Relaxed surfaces of Ba4Nb25O40 (P2/m)

Miller indices refer to the conventional cell with roughly a = 6.7 Å, b = 4.2 Å, c = 33.5 Å, beta = 90.1°. A slab's termination, or an adsorbate's site, needn't be the most stable one. Unless it was free, the lattice is the bulk crystal's, which may come from another functional.

A (001) slab (Ba4Nb25O40), relaxed in RPBE:
69
Lattice="4.1488 0 0 0 6.707 0 0 0 47.9869" pbc="T T F"
O 2.074 5.626 8.022
O 0 0.826 8.603
Nb 2.074 0.843 8.704
O 2.074 2.763 9.272
Nb 2.074 4.749 9.665
O 0 4.772 9.813
Nb 0 0.039 10.532
Nb 2.074 1.971 11.253
O 0 1.994 11.37
O 2.074 4.054 11.88
O 0 5.948 12.507
Nb 2.074 6.021 12.471
O 2.074 1.291 13.249
Ba 0 3.371 13.88
O 2.074 5.38 14.569
Nb 2.074 0.661 15.333
O 0 0.757 15.297
O 2.074 2.679 15.952
O 0 4.739 16.508
Nb 2.074 4.783 16.595
Nb 0 0.002 17.269
Nb 2.074 1.929 17.93
O 0 1.972 18.03
O 2.074 4.031 18.582
O 0 5.949 19.241
Nb 2.074 6.049 19.197
O 2.074 1.32 19.96
Ba 0 3.356 20.627
O 2.074 5.39 21.303
O 0 0.76 22.021
Nb 2.074 0.661 22.062
O 2.074 2.683 22.675
O 0 4.737 23.232
Nb 2.074 4.783 23.33
Nb 0 0 23.993
Nb 2.074 1.924 24.657
O 0 1.97 24.755
O 2.074 4.024 25.311
Nb 2.074 6.046 25.925
O 0 5.947 25.966
O 2.074 1.317 26.684
Ba 0 3.351 27.36
O 2.074 5.387 28.027
O 0 0.758 28.746
Nb 2.074 0.658 28.79
O 2.074 2.676 29.405
O 0 4.735 29.957
Nb 2.074 4.778 30.057
Nb 0 6.705 30.718
Nb 2.074 1.924 31.392
O 0 1.968 31.479
O 2.074 4.028 32.035
O 0 5.95 32.689
Nb 2.074 6.046 32.654
O 2.074 1.327 33.418
Ba 0 3.336 34.107
O 2.074 5.416 34.738
Nb 2.074 0.686 35.516
O 0 0.759 35.48
O 2.074 2.653 36.106
O 0 4.713 36.617
Nb 2.074 4.736 36.734
Nb 0 6.668 37.455
O 0 1.935 38.174
Nb 2.074 1.958 38.322
O 2.074 3.944 38.715
Nb 2.074 5.864 39.283
O 0 5.881 39.384
O 2.074 1.081 39.964

A (001) slab with CO added as an adsorbate (Ba8CNb50O81), relaxed in RPBE with the first 122 atoms held:
140
Lattice="4.1488 6.707 0 -4.1488 6.707 0 0 0 47.9869" pbc="T T F"
O -2.074 5.626 6.772
O 2.074 5.626 6.772
O 0 0.826 7.353
O 0 7.533 7.353
Nb -2.074 7.55 7.454
Nb 2.074 7.55 7.454
O -2.074 9.47 8.022
O 2.074 9.47 8.022
Nb -2.074 4.749 8.415
Nb 2.074 4.749 8.415
O 0 4.772 8.563
O 0 11.479 8.563
Nb 0 0.039 9.282
Nb 0 6.746 9.282
Nb -2.074 8.678 10.003
Nb 2.074 8.678 10.003
O 0 1.994 10.12
O 0 8.701 10.12
O -2.074 4.054 10.63
O 2.074 4.054 10.63
Nb -2.074 6.021 11.221
Nb 2.074 6.021 11.221
O 0 5.948 11.257
O 0 12.655 11.257
O -2.074 7.998 11.999
O 2.074 7.998 11.999
Ba 0 3.371 12.63
Ba 0 10.078 12.63
O -2.074 5.38 13.319
O 2.074 5.38 13.319
O 0 0.757 14.047
O 0 7.464 14.047
Nb -2.074 7.368 14.083
Nb 2.074 7.368 14.083
O -2.074 9.386 14.702
O 2.074 9.386 14.702
O 0 4.739 15.258
Nb -2.074 4.783 15.345
Nb 2.074 4.783 15.345
O 0 11.446 15.258
Nb 0 0.002 16.019
Nb 0 6.709 16.019
Nb -2.074 8.636 16.68
Nb 2.074 8.636 16.68
O 0 1.972 16.78
O 0 8.679 16.78
O -2.074 4.031 17.332
O 2.074 4.031 17.332
Nb -2.074 6.049 17.947
Nb 2.074 6.049 17.947
O 0 5.949 17.991
O 0 12.656 17.991
O -2.074 8.027 18.71
O 2.074 8.027 18.71
Ba 0 3.356 19.377
Ba 0 10.063 19.377
O -2.074 5.39 20.053
O 2.074 5.39 20.053
O 0 0.76 20.771
Nb -2.074 7.368 20.812
Nb 2.074 7.368 20.812
O 0 7.467 20.771
O -2.074 9.39 21.425
O 2.074 9.39 21.425
O 0 4.737 21.982
O 0 11.444 21.982
Nb -2.074 4.783 22.08
Nb 2.074 4.783 22.08
Nb 0 0 22.743
Nb 0 6.707 22.743
Nb -2.074 8.631 23.407
Nb 2.074 8.631 23.407
O 0 1.97 23.505
O 0 8.677 23.505
O -2.074 4.024 24.061
O 2.074 4.024 24.061
O 0 5.947 24.716
Nb -2.074 6.046 24.675
Nb 2.074 6.046 24.675
O 0 12.654 24.716
O -2.074 8.024 25.434
O 2.074 8.024 25.434
Ba 0 3.351 26.11
Ba 0 10.058 26.11
O -2.074 5.387 26.777
O 2.074 5.387 26.777
O 0 0.758 27.496
Nb -2.074 7.365 27.54
Nb 2.074 7.365 27.54
O 0 7.465 27.496
O -2.074 9.383 28.155
O 2.074 9.383 28.155
O 0 4.735 28.707
O 0 11.442 28.707
Nb -2.074 4.778 28.807
Nb 2.074 4.778 28.807
Nb 0 6.705 29.468
Nb 0 13.412 29.468
Nb -2.074 8.631 30.142
Nb 2.074 8.631 30.142
O 0 1.968 30.229
O 0 8.675 30.229
O -2.074 4.028 30.785
O 2.074 4.028 30.785
Nb -2.074 6.046 31.404
O 0 5.95 31.439
Nb 2.074 6.046 31.404
O 0 12.657 31.439
O -2.074 8.034 32.168
O 2.074 8.034 32.168
Ba 0 3.336 32.857
Ba 0 10.043 32.857
O -2.074 5.416 33.488
O 2.074 5.416 33.488
O 0 0.759 34.23
O 0 7.466 34.23
Nb -2.074 7.393 34.266
Nb 2.074 7.393 34.266
O -2.074 9.36 34.856
O 2.074 9.36 34.856
O 0 4.713 35.367
O 0 11.42 35.367
Nb -2.075 4.734 35.506
Nb 2.074 4.752 35.478
Nb 0.013 6.665 36.202
Nb -0.012 13.371 36.203
O 0.011 1.932 36.918
O -0.011 8.639 36.917
Nb 2.075 8.628 37.039
Nb -2.074 8.718 37.079
O -2.074 3.92 37.409
O 2.075 3.964 37.46
Nb -2.071 5.837 38.107
O 0.018 5.899 38.138
Nb 2.078 5.914 38.057
O -0.014 12.606 38.139
O -2.073 7.809 38.684
O 2.076 7.818 38.74
C -2.067 4.866 40.136
O -2.061 4.422 41.193

A (001) slab with CO added as an adsorbate (Ba8CNb50O81), relaxed in RPBE with the first 122 atoms held:
140
Lattice="4.1488 6.707 0 -4.1488 6.707 0 0 0 47.9869" pbc="T T F"
O -2.074 5.626 6.772
O 2.074 5.626 6.772
O 0 0.826 7.353
O 0 7.533 7.353
Nb -2.074 7.55 7.454
Nb 2.074 7.55 7.454
O -2.074 9.47 8.022
O 2.074 9.47 8.022
Nb -2.074 4.749 8.415
Nb 2.074 4.749 8.415
O 0 4.772 8.563
O 0 11.479 8.563
Nb 0 0.039 9.282
Nb 0 6.746 9.282
Nb -2.074 8.678 10.003
Nb 2.074 8.678 10.003
O 0 1.994 10.12
O 0 8.701 10.12
O -2.074 4.054 10.63
O 2.074 4.054 10.63
Nb -2.074 6.021 11.221
Nb 2.074 6.021 11.221
O 0 5.948 11.257
O 0 12.655 11.257
O -2.074 7.998 11.999
O 2.074 7.998 11.999
Ba 0 3.371 12.63
Ba 0 10.078 12.63
O -2.074 5.38 13.319
O 2.074 5.38 13.319
O 0 0.757 14.047
O 0 7.464 14.047
Nb -2.074 7.368 14.083
Nb 2.074 7.368 14.083
O -2.074 9.386 14.702
O 2.074 9.386 14.702
O 0 4.739 15.258
Nb -2.074 4.783 15.345
Nb 2.074 4.783 15.345
O 0 11.446 15.258
Nb 0 0.002 16.019
Nb 0 6.709 16.019
Nb -2.074 8.636 16.68
Nb 2.074 8.636 16.68
O 0 1.972 16.78
O 0 8.679 16.78
O -2.074 4.031 17.332
O 2.074 4.031 17.332
Nb -2.074 6.049 17.947
Nb 2.074 6.049 17.947
O 0 5.949 17.991
O 0 12.656 17.991
O -2.074 8.027 18.71
O 2.074 8.027 18.71
Ba 0 3.356 19.377
Ba 0 10.063 19.377
O -2.074 5.39 20.053
O 2.074 5.39 20.053
O 0 0.76 20.771
Nb -2.074 7.368 20.812
Nb 2.074 7.368 20.812
O 0 7.467 20.771
O -2.074 9.39 21.425
O 2.074 9.39 21.425
O 0 4.737 21.982
O 0 11.444 21.982
Nb -2.074 4.783 22.08
Nb 2.074 4.783 22.08
Nb 0 0 22.743
Nb 0 6.707 22.743
Nb -2.074 8.631 23.407
Nb 2.074 8.631 23.407
O 0 1.97 23.505
O 0 8.677 23.505
O -2.074 4.024 24.061
O 2.074 4.024 24.061
O 0 5.947 24.716
Nb -2.074 6.046 24.675
Nb 2.074 6.046 24.675
O 0 12.654 24.716
O -2.074 8.024 25.434
O 2.074 8.024 25.434
Ba 0 3.351 26.11
Ba 0 10.058 26.11
O -2.074 5.387 26.777
O 2.074 5.387 26.777
O 0 0.758 27.496
Nb -2.074 7.365 27.54
Nb 2.074 7.365 27.54
O 0 7.465 27.496
O -2.074 9.383 28.155
O 2.074 9.383 28.155
O 0 4.735 28.707
O 0 11.442 28.707
Nb -2.074 4.778 28.807
Nb 2.074 4.778 28.807
Nb 0 6.705 29.468
Nb 0 13.412 29.468
Nb -2.074 8.631 30.142
Nb 2.074 8.631 30.142
O 0 1.968 30.229
O 0 8.675 30.229
O -2.074 4.028 30.785
O 2.074 4.028 30.785
Nb -2.074 6.046 31.404
O 0 5.95 31.439
Nb 2.074 6.046 31.404
O 0 12.657 31.439
O -2.074 8.034 32.168
O 2.074 8.034 32.168
Ba 0 3.336 32.857
Ba 0 10.043 32.857
O -2.074 5.416 33.488
O 2.074 5.416 33.488
O 0 0.759 34.23
O 0 7.466 34.23
Nb -2.074 7.393 34.266
Nb 2.074 7.393 34.266
O -2.074 9.36 34.856
O 2.074 9.36 34.856
O 0 4.713 35.367
O 0 11.42 35.367
Nb -2.075 4.736 35.485
Nb 2.074 4.736 35.485
Nb 0 6.668 36.205
Nb 0 13.376 36.205
O -0.001 1.935 36.923
O 0.001 8.642 36.924
Nb -2.074 8.661 37.068
Nb 2.075 8.666 37.073
O -2.073 3.945 37.465
O 2.074 3.943 37.459
Nb -2.075 5.868 38.032
Nb 2.074 5.862 38.037
O -0.001 5.883 38.135
O 0.001 12.59 38.135
O -2.075 7.795 38.719
O 2.075 7.791 38.716
O 2.03 4.391 40.85
C 1.99 3.628 41.699
